Relaxed structures from a DFT study of interstitial Zn at the Ga core of the 30° Shockley partial in GaAs (F-43m)

They can include metastable forms and reference structures, such as a clean host or a free molecule. Learned potentials proposed many of the starting structures, and made any amorphous part.

The defect in the dipole's cell (As288Ga288Zn, charge +1, net moment 1 μB), relaxed in r2SCAN:
577
Lattice="21.4436 -19.6645 0.9696 20.3312 19.6645 -0.8532 0 0 16.0337" pbc="T T T"
As 12.493 9.407 -0.359
Ga 28.719 10.226 -0.286
As 17.193 6.134 -0.183
As 24.146 6.124 -0.15
Ga 19.512 6.942 -0.15
Ga 26.449 6.941 -0.203
As 19.486 9.395 -0.163
As 26.422 9.39 -0.208
Ga 14.827 10.214 -0.233
Ga 21.802 10.208 -0.157
As 14.855 12.677 -0.207
As 21.907 2.852 -0.07
Ga 17.258 3.683 -0.117
Ga 24.208 3.674 -0.094
As 21.804 12.663 -0.122
Ga 17.188 13.484 -0.132
Ga 24.114 13.479 -0.15
As 24.137 15.932 -0.075
Ga 22.02 0.401 0.048
As 17.254 15.94 -0.046
Ga 19.586 16.777 -0.02
As 12.968 -0.457 0.143
Ga 15.213 0.414 0.055
Ga 26.854 -2.868 0.244
Ga 12.986 -2.917 0.288
As 29.29 -6.94 0.405
As 31.636 -3.6 0.409
Ga 10.728 -6.305 0.47
Ga 31.619 -6.086 0.5
As 10.756 -3.896 0.477
As 8.39 -7.006 0.597
Ga 6.1 -2.9 0.72
Ga 33.99 -2.835 0.842
As 6.141 -0.426 0.86
Ga 3.904 0.445 0.966
As 41.232 -0.424 1.1
Ga 38.949 0.419 1.164
As 4.221 2.886 1.204
As 34.152 -0.372 1.254
Ga 6.582 3.688 1.268
As 6.636 6.145 1.371
Ga 34.496 3.752 1.501
As 34.524 6.19 1.533
Ga 8.981 6.929 1.559
Ga 11.327 10.25 1.62
As 11.426 2.809 1.684
As 32.189 2.99 1.67
As 13.687 6.131 1.723
Ga 29.899 7.003 1.678
As 29.889 9.439 1.696
As 9.582 -0.622 1.765
Ga 13.741 3.675 1.799
As 27.615 6.139 1.793
Ga 16.015 6.946 1.806
As 15.999 9.403 1.784
As 22.958 9.391 1.843
Ga 18.325 10.212 1.839
Ga 25.266 10.204 1.805
As 25.261 12.654 1.836
As 18.429 2.857 1.912
As 25.373 2.857 1.914
Ga 20.74 3.673 1.922
Ga 27.664 3.686 1.859
As 20.676 6.124 1.863
Ga 22.986 6.939 1.855
As 18.34 12.669 1.875
Ga 20.66 13.487 1.893
As 30.036 -0.414 1.964
Ga 25.504 0.406 2.021
As 20.711 15.943 1.976
Ga 23.027 16.775 1.958
As 16.275 -0.415 2.115
As 23.21 -0.421 2.053
Ga 11.765 0.396 2.076
Ga 18.572 0.409 2.071
As 18.734 -16.784 2.209
Ga 21.048 -15.953 2.176
As 21.04 -3.686 2.193
Ga 16.408 -2.868 2.218
Ga 23.351 -2.872 2.196
As 21.107 -13.499 2.252
Ga 16.5 -12.667 2.311
Ga 23.428 -12.682 2.262
As 16.501 -10.218 2.335
As 23.449 -10.226 2.291
Ga 18.811 -9.404 2.291
Ga 25.774 -9.415 2.335
As 18.787 -6.953 2.275
As 25.765 -6.958 2.309
Ga 21.099 -6.138 2.259
As 14.115 -3.704 2.308
As 28.047 -3.681 2.291
Ga 30.368 -2.835 2.337
Ga 14.155 -6.157 2.352
Ga 28.09 -6.14 2.383
Ga 9.556 -3.01 2.408
As 30.448 -10.258 2.486
Ga 11.875 -9.439 2.467
As 11.861 -6.997 2.496
As 32.793 -6.936 2.54
Ga 32.151 0.659 2.486
Ga 7.232 -6.2 2.615
As 7.25 -3.756 2.67
Ga 7.494 0.415 2.747
Ga 35.133 -6.147 2.752
As 35.187 -3.681 2.835
Ga 37.548 -2.889 2.933
As 2.837 -0.424 2.976
Ga 0.556 0.423 3.036
As 37.788 -0.434 3.14
Ga 35.516 0.4 3.266
As 7.796 2.828 3.261
As 35.618 2.875 3.463
Ga 10.169 3.587 3.61
As 10.163 6.072 3.596
Ga 33.378 6.992 3.56
Ga 31.067 3.848 3.7
As 31.049 6.261 3.679
Ga 12.491 6.93 3.701
As 12.493 9.405 3.652
Ga 28.732 10.228 3.72
As 14.925 2.854 3.847
As 28.83 2.863 3.848
As 17.187 6.126 3.827
Ga 26.457 6.952 3.803
As 19.488 9.394 3.845
As 26.429 9.402 3.799
Ga 14.824 10.221 3.775
As 14.845 12.687 3.801
As 21.912 2.854 3.936
Ga 17.25 3.672 3.896
Ga 24.21 3.675 3.913
As 24.154 6.127 3.856
Ga 19.508 6.94 3.86
Ga 21.804 10.211 3.851
As 21.815 12.668 3.885
Ga 17.179 13.489 3.88
Ga 24.129 13.488 3.858
As 24.181 15.947 3.93
Ga 22.053 0.404 4.047
Ga 28.901 0.386 3.993
As 17.234 15.946 3.97
Ga 19.564 16.776 3.993
As 19.762 -0.418 4.066
As 26.621 -0.424 4.063
Ga 15.055 0.41 4.089
As 22.187 -16.781 4.173
Ga 17.588 -15.953 4.231
Ga 24.516 -15.95 4.185
As 17.576 -3.69 4.219
As 24.527 -3.693 4.224
Ga 19.876 -2.869 4.188
As 12.731 -0.436 4.199
As 17.641 -13.498 4.298
As 24.584 -13.496 4.27
Ga 19.953 -12.679 4.264
Ga 26.917 -12.685 4.334
As 19.965 -10.224 4.293
Ga 22.282 -9.409 4.291
As 15.326 -6.963 4.341
As 22.264 -6.955 4.273
Ga 17.63 -6.141 4.281
Ga 24.584 -6.146 4.298
Ga 12.939 -2.884 4.301
Ga 26.842 -2.869 4.26
As 13.048 -10.24 4.437
As 26.949 -10.223 4.353
Ga 15.349 -9.41 4.351
As 29.295 -6.935 4.413
As 31.656 -3.587 4.41
Ga 29.283 -9.41 4.463
Ga 10.67 -6.141 4.488
Ga 31.626 -6.075 4.505
As 10.636 -3.662 4.501
As 8.382 -6.991 4.604
Ga 6.169 -2.901 4.722
Ga 34.035 -2.853 4.85
As 6.417 -0.438 4.818
Ga 4.092 0.418 4.939
Ga 32.247 0.652 4.972
As 41.157 -0.424 5.125
Ga 38.873 0.42 5.197
As 4.249 2.874 5.203
As 34.378 -0.434 5.275
Ga 6.597 3.678 5.262
As 6.646 6.139 5.367
Ga 34.514 3.766 5.491
As 34.534 6.202 5.545
As 32.227 2.993 5.648
Ga 8.986 6.929 5.56
Ga 11.326 10.253 5.627
As 11.384 2.786 5.715
As 13.675 6.114 5.736
Ga 29.896 7.01 5.709
As 29.887 9.445 5.713
Ga 13.721 3.65 5.817
Ga 27.658 3.69 5.835
As 27.612 6.142 5.801
Ga 16.007 6.937 5.814
As 15.995 9.397 5.789
Ga 18.322 10.209 5.845
Ga 25.265 10.2 5.815
As 25.255 12.648 5.85
As 18.435 2.858 5.918
As 25.368 2.857 5.923
Ga 20.744 3.672 5.929
As 20.678 6.124 5.87
Ga 22.988 6.937 5.86
As 22.957 9.388 5.851
As 18.341 12.666 5.877
Ga 20.662 13.487 5.896
As 30.22 -0.362 5.965
Ga 18.59 0.409 6.044
As 20.717 15.944 5.973
Ga 23.034 16.782 5.951
As 16.3 -0.421 6.062
As 23.187 -0.423 6.079
Ga 25.473 0.405 6.052
As 18.718 -16.783 6.22
Ga 21.036 -15.951 6.187
As 21.037 -3.687 6.208
Ga 16.409 -2.872 6.211
Ga 23.346 -2.873 6.208
As 21.102 -13.497 6.261
Ga 16.507 -12.66 6.319
Ga 23.423 -12.675 6.272
As 16.503 -10.213 6.348
As 23.449 -10.22 6.299
Ga 18.813 -9.402 6.303
Ga 25.776 -9.408 6.345
As 18.786 -6.951 6.289
As 25.773 -6.949 6.317
Ga 14.16 -6.161 6.346
Ga 21.098 -6.139 6.271
As 14.118 -3.709 6.286
As 28.069 -3.662 6.295
Ga 30.395 -2.798 6.331
Ga 11.625 0.385 6.273
Ga 11.875 -9.442 6.441
As 11.864 -7.002 6.437
Ga 28.1 -6.126 6.389
As 30.449 -10.259 6.492
As 32.789 -6.934 6.549
Ga 7.226 -6.212 6.635
Ga 9.523 -3.008 6.626
As 7.224 -3.773 6.716
Ga 35.13 -6.151 6.774
As 35.177 -3.69 6.871
As 2.872 -0.416 6.914
Ga 7.351 0.436 6.947
Ga 37.53 -2.879 6.955
Ga 0.583 0.424 6.991
As 37.718 -0.419 7.196
As 9.516 -0.615 7.256
Ga 35.433 0.45 7.327
As 7.758 2.854 7.289
As 35.606 2.905 7.479
Ga 10.148 3.604 7.633
As 10.153 6.083 7.607
Ga 33.371 7.003 7.568
Ga 31.07 3.75 7.679
As 31.066 6.195 7.679
Ga 12.487 6.933 7.71
As 12.493 9.407 7.658
Ga 28.72 10.225 7.731
As 28.807 2.889 7.845
As 17.193 6.134 7.833
Ga 26.45 6.941 7.813
As 26.423 9.391 7.808
Ga 14.828 10.214 7.783
As 14.855 12.676 7.809
Ga 28.975 0.446 7.923
As 14.946 2.853 7.853
As 21.908 2.852 7.947
Ga 17.258 3.683 7.9
Ga 24.21 3.673 7.922
As 24.147 6.124 7.866
Ga 19.512 6.943 7.866
As 19.486 9.396 7.853
Ga 21.802 10.209 7.859
As 21.804 12.663 7.894
Ga 17.187 13.486 7.883
Ga 24.113 13.479 7.867
As 24.137 15.933 7.941
As 26.686 -0.411 8.041
As 17.252 15.943 7.968
Ga 19.584 16.779 7.996
As 19.721 -0.415 8.084
Ga 15.212 0.414 8.071
Ga 22.021 0.401 8.066
As 22.193 -16.781 8.172
Ga 17.585 -15.951 8.246
Ga 24.523 -15.953 8.182
As 17.559 -3.684 8.23
As 24.537 -3.685 8.23
Ga 19.863 -2.866 8.197
As 12.968 -0.457 8.16
As 17.64 -13.496 8.31
As 24.587 -13.498 8.269
Ga 19.953 -12.678 8.275
Ga 26.922 -12.695 8.335
As 19.969 -10.223 8.302
Ga 22.285 -9.407 8.301
As 22.27 -6.953 8.281
Ga 17.618 -6.137 8.291
Ga 24.59 -6.14 8.305
Ga 12.986 -2.917 8.305
Ga 26.854 -2.86 8.258
As 13.027 -10.215 8.447
As 26.95 -10.23 8.359
Ga 15.338 -9.407 8.361
As 15.311 -6.957 8.353
As 29.292 -6.938 8.421
As 31.64 -3.59 8.419
Ga 29.282 -9.414 8.47
Ga 10.729 -6.305 8.487
Ga 31.62 -6.075 8.515
As 10.757 -3.896 8.494
As 8.391 -7.007 8.613
Ga 6.1 -2.9 8.737
Ga 33.999 -2.823 8.869
As 6.141 -0.426 8.876
Ga 3.904 0.445 8.982
As 41.227 -0.422 9.115
Ga 38.941 0.416 9.174
As 4.22 2.887 9.221
As 34.185 -0.377 9.283
Ga 6.582 3.688 9.285
As 6.636 6.145 9.387
Ga 34.498 3.756 9.518
As 34.528 6.195 9.551
Ga 8.981 6.929 9.576
Ga 11.326 10.251 9.637
As 11.426 2.809 9.701
As 32.192 3.013 9.689
As 13.687 6.131 9.739
Ga 29.902 7.003 9.692
As 29.889 9.44 9.713
As 9.582 -0.622 9.781
Ga 13.741 3.675 9.816
As 27.617 6.141 9.809
Ga 16.015 6.945 9.823
As 15.999 9.402 9.801
Ga 25.267 10.204 9.822
As 18.429 2.858 9.928
As 25.375 2.857 9.931
Ga 20.74 3.673 9.938
Ga 27.666 3.689 9.866
As 20.676 6.125 9.879
Ga 22.986 6.939 9.87
As 22.958 9.391 9.86
Ga 18.324 10.212 9.854
As 18.34 12.669 9.889
As 25.261 12.654 9.852
Ga 20.659 13.487 9.909
As 30.039 -0.413 9.976
Ga 25.511 0.406 10.033
As 20.71 15.943 9.992
Ga 23.027 16.775 9.974
As 16.275 -0.415 10.132
As 23.214 -0.42 10.07
Ga 11.765 0.396 10.093
Ga 18.572 0.41 10.088
As 18.732 -16.786 10.224
Ga 21.046 -15.954 10.192
As 21.041 -3.685 10.21
Ga 16.407 -2.867 10.235
Ga 23.352 -2.871 10.213
As 21.107 -13.5 10.268
Ga 16.501 -12.663 10.328
Ga 23.428 -12.682 10.279
As 23.449 -10.226 10.307
Ga 18.812 -9.403 10.308
As 18.788 -6.951 10.292
As 25.766 -6.957 10.326
Ga 21.1 -6.137 10.276
As 14.115 -3.704 10.325
As 28.049 -3.68 10.306
Ga 30.369 -2.832 10.345
Ga 32.175 0.657 10.274
As 16.502 -10.216 10.352
Ga 25.774 -9.414 10.351
Ga 14.155 -6.156 10.37
Ga 28.091 -6.138 10.398
Ga 9.556 -3.01 10.425
As 30.448 -10.258 10.503
Ga 11.875 -9.437 10.484
As 11.861 -6.996 10.513
As 32.792 -6.935 10.555
Ga 7.232 -6.2 10.632
As 7.25 -3.756 10.687
Ga 35.135 -6.155 10.771
Ga 7.494 0.415 10.763
As 35.192 -3.694 10.853
Ga 37.549 -2.892 10.95
As 2.837 -0.424 10.991
Ga 0.556 0.423 11.05
As 37.794 -0.437 11.16
Ga 35.517 0.376 11.252
As 7.796 2.828 11.277
As 35.618 2.86 11.474
Ga 10.169 3.586 11.627
As 10.162 6.072 11.613
Ga 33.38 6.994 11.576
Ga 31.074 3.852 11.703
As 31.051 6.265 11.698
Ga 12.491 6.929 11.718
As 12.493 9.405 11.668
Ga 28.732 10.229 11.736
As 17.187 6.126 11.844
Ga 26.456 6.953 11.818
As 26.428 9.402 11.816
Ga 14.825 10.217 11.793
As 14.847 12.681 11.819
As 14.925 2.854 11.864
As 28.834 2.876 11.862
Ga 17.25 3.672 11.913
Ga 24.21 3.676 11.927
As 24.153 6.128 11.872
Ga 19.508 6.94 11.876
As 19.488 9.394 11.861
Ga 21.804 10.211 11.868
As 21.815 12.668 11.901
Ga 17.18 13.484 11.896
Ga 24.129 13.488 11.874
As 24.181 15.947 11.947
Ga 28.907 0.408 11.986
As 21.911 2.854 11.952
As 17.237 15.941 11.985
Ga 19.566 16.775 12.01
As 19.762 -0.417 12.083
As 26.629 -0.42 12.083
Ga 15.055 0.41 12.106
Ga 22.053 0.404 12.062
As 22.186 -16.781 12.189
Ga 17.584 -15.958 12.245
Ga 24.515 -15.95 12.201
As 17.576 -3.689 12.236
As 24.53 -3.69 12.241
Ga 19.876 -2.868 12.204
As 12.731 -0.435 12.216
As 17.64 -13.501 12.314
As 24.584 -13.496 12.286
Ga 19.952 -12.68 12.281
As 19.965 -10.224 12.309
Ga 22.282 -9.409 12.308
As 22.265 -6.954 12.29
Ga 17.63 -6.141 12.297
Ga 24.585 -6.145 12.314
Ga 12.939 -2.884 12.317
Ga 26.846 -2.867 12.274
Ga 26.917 -12.685 12.351
As 26.949 -10.223 12.37
Ga 15.35 -9.409 12.368
As 15.327 -6.962 12.358
As 29.296 -6.934 12.428
As 31.656 -3.585 12.424
As 13.049 -10.238 12.455
Ga 29.283 -9.41 12.48
Ga 10.669 -6.14 12.505
Ga 31.626 -6.074 12.521
As 10.636 -3.662 12.518
As 8.382 -6.99 12.621
Ga 6.169 -2.901 12.739
As 6.417 -0.438 12.835
Ga 32.273 0.66 12.76
Ga 34.037 -2.86 12.862
Ga 4.092 0.418 12.955
As 41.162 -0.425 13.142
Ga 38.881 0.42 13.207
As 4.249 2.874 13.219
As 34.384 -0.436 13.287
Ga 6.597 3.677 13.278
As 6.646 6.139 13.384
Ga 34.521 3.756 13.501
As 34.533 6.194 13.56
Ga 8.986 6.928 13.577
Ga 11.327 10.251 13.644
As 11.384 2.786 13.732
As 32.229 2.973 13.669
Ga 29.893 7.013 13.722
As 29.887 9.447 13.731
Ga 13.721 3.65 13.834
Ga 27.654 3.693 13.848
As 13.675 6.114 13.753
As 27.61 6.145 13.817
Ga 16.007 6.936 13.831
As 15.995 9.395 13.807
Ga 25.265 10.2 13.831
As 18.435 2.858 13.934
As 25.365 2.858 13.939
Ga 20.744 3.673 13.945
As 20.677 6.124 13.886
Ga 22.988 6.937 13.876
As 22.957 9.388 13.868
Ga 18.323 10.207 13.862
As 25.255 12.648 13.867
As 18.342 12.664 13.895
Ga 20.662 13.486 13.913
As 30.257 -0.353 13.999
As 20.718 15.943 13.99
Ga 23.034 16.782 13.968
As 16.3 -0.421 14.079
As 23.185 -0.424 14.094
Ga 18.59 0.409 14.06
Ga 25.469 0.407 14.063
As 18.72 -16.784 14.235
Ga 21.038 -15.951 14.203
As 21.037 -3.687 14.224
Ga 16.409 -2.872 14.228
Ga 23.347 -2.874 14.224
As 21.103 -13.497 14.278
Ga 16.506 -12.664 14.334
Ga 23.423 -12.674 14.289
As 23.45 -10.219 14.316
Ga 18.812 -9.403 14.319
As 18.786 -6.952 14.306
As 25.775 -6.946 14.334
Ga 21.098 -6.139 14.288
As 14.118 -3.709 14.303
As 28.075 -3.656 14.311
Ga 11.625 0.385 14.29
As 16.503 -10.216 14.365
Ga 25.777 -9.406 14.362
Ga 14.16 -6.16 14.363
Ga 28.104 -6.123 14.404
Ga 30.407 -2.809 14.358
As 30.449 -10.259 14.509
Ga 11.875 -9.441 14.458
As 11.864 -7.002 14.454
As 32.789 -6.935 14.565
Ga 9.522 -3.008 14.643
Ga 7.226 -6.212 14.651
As 7.224 -3.773 14.733
Ga 35.131 -6.156 14.79
As 35.18 -3.693 14.885
As 2.873 -0.416 14.931
Ga 37.536 -2.891 14.971
Ga 0.585 0.424 15.008
Ga 7.351 0.435 14.964
As 37.745 -0.432 15.214
As 9.516 -0.615 15.273
Ga 35.475 0.446 15.329
As 7.758 2.854 15.306
As 35.608 2.901 15.496
Zn 32.258 0.641 15.612
Ga 10.147 3.604 15.649
As 10.153 6.083 15.624
Ga 33.374 7.001 15.582
Ga 31.056 3.762 15.702
As 31.065 6.203 15.695
Ga 12.487 6.933 15.727
As 14.946 2.852 15.87
As 28.798 2.889 15.862
Ga 28.946 0.445 15.957
As 19.72 -0.416 16.101
As 26.668 -0.42 16.057
As 22.194 -16.782 16.189
Ga 24.524 -15.953 16.199
As 17.559 -3.685 16.247
As 24.535 -3.688 16.247
Ga 19.863 -2.866 16.214
Ga 17.591 -15.952 16.262
As 17.64 -13.498 16.326
As 24.587 -13.499 16.286
Ga 19.953 -12.679 16.292
As 19.968 -10.224 16.318
Ga 22.285 -9.408 16.318
As 22.269 -6.954 16.298
Ga 17.618 -6.138 16.308
Ga 24.589 -6.142 16.322
Ga 26.922 -12.695 16.352
As 26.95 -10.231 16.376
Ga 15.338 -9.408 16.377
As 15.311 -6.958 16.369
As 13.028 -10.217 16.463
Ga 29.282 -9.416 16.486
